Relaxed structures: Fm-3m Ag(110) on Fm-3m GeTe(110)

2 cells of Ag(110) on 1 of GeTe(110), with [001] along [1-10]; the film is strained by +3.0% and +3.0% in the plane and −1.8% along its normal. The learned potential PET-MAD placed the film on the substrate, for up to three pairs of terminations. DFT then relaxed up to 6 Å on each side of the interface, with the rest of the substrate held and the rest of the film rigid, and the same atoms of each slab alone.

The interface (16 Ag, 11 Ge and 11 Te atoms), relaxed in r2SCAN+rVV10:
38
Lattice="4.2036 0 0 0 5.9447 0 0 0 46.08" pbc="T T F"
Te 0.003 2.885 6.783
Ge 0.003 0.172 7.077
Ge 2.106 3.04 8.671
Te 2.105 5.878 8.913
Te 0 2.919 11.114
Ge 0.002 0.193 11.197
Te 2.102 0 13.149
Ge 2.102 2.972 13.149
Ge 0 0 15.251
Te 0 2.972 15.251
Te 2.102 0 17.353
Ge 2.102 2.972 17.353
Ge 0 0 19.455
Te 0 2.972 19.455
Te 2.102 0 21.557
Ge 2.102 2.972 21.557
Te 4.203 2.987 23.686
Ge 4.202 5.837 23.737
Ge 2.101 2.787 25.671
Te 2.101 5.94 25.734
Te 4.202 2.948 27.888
Ge 4.2 5.73 28.036
Ag 2.099 1.206 29.531
Ag 2.099 4.261 29.571
Ag 4.201 2.743 30.945
Ag 4.201 5.724 30.937
Ag 2.099 1.28 32.358
Ag 2.099 4.215 32.377
Ag 4.201 2.74 33.766
Ag 4.201 5.714 33.757
Ag 2.099 1.252 35.194
Ag 2.099 4.225 35.194
Ag 4.201 2.742 36.576
Ag 4.201 5.714 36.576
Ag 2.097 1.252 38.07
Ag 2.097 4.224 38.07
Ag 4.197 2.737 39.321
Ag 4.197 5.71 39.321

The slab of Fm-3m GeTe(110) alone (11 Ge and 11 Te atoms), relaxed in r2SCAN+rVV10:
22
Lattice="4.2036 0 0 0 5.9447 0 0 0 34.56" pbc="T T F"
Te 0.003 2.885 6.714
Ge 0.003 0.172 7.007
Ge 2.106 3.04 8.601
Te 2.105 5.878 8.843
Te 0 2.919 11.044
Ge 0.002 0.193 11.127
Te 2.102 0 13.08
Ge 2.102 2.972 13.08
Ge 0 0 15.181
Te 0 2.972 15.181
Te 2.102 0 17.283
Ge 2.102 2.972 17.283
Ge 0 0 19.385
Te 0 2.972 19.385
Te 2.102 0 21.487
Ge 2.102 2.972 21.487
Ge 0.001 5.738 23.445
Te 0 3.007 23.559
Te 2.102 0.054 25.727
Ge 2.102 2.904 25.932
Ge 0.001 5.738 27.572
Te 0.001 3.049 27.825

The strained slab of Fm-3m Ag(110) alone (16 Ag atoms), relaxed in r2SCAN+rVV10:
16
Lattice="4.2036 0 0 0 5.9447 0 0 0 23.04" pbc="T T F"
Ag 2.095 1.236 6.679
Ag 2.095 4.209 6.679
Ag 4.198 2.723 7.924
Ag 4.198 5.695 7.924
Ag 2.097 1.236 9.431
Ag 2.097 4.208 9.431
Ag 4.199 2.72 10.801
Ag 4.199 5.693 10.801
Ag 2.098 1.233 12.233
Ag 2.098 4.205 12.233
Ag 4.2 2.723 13.615
Ag 4.2 5.695 13.615
Ag 2.097 1.233 15.11
Ag 2.097 4.205 15.11
Ag 4.197 2.718 16.361
Ag 4.197 5.69 16.361
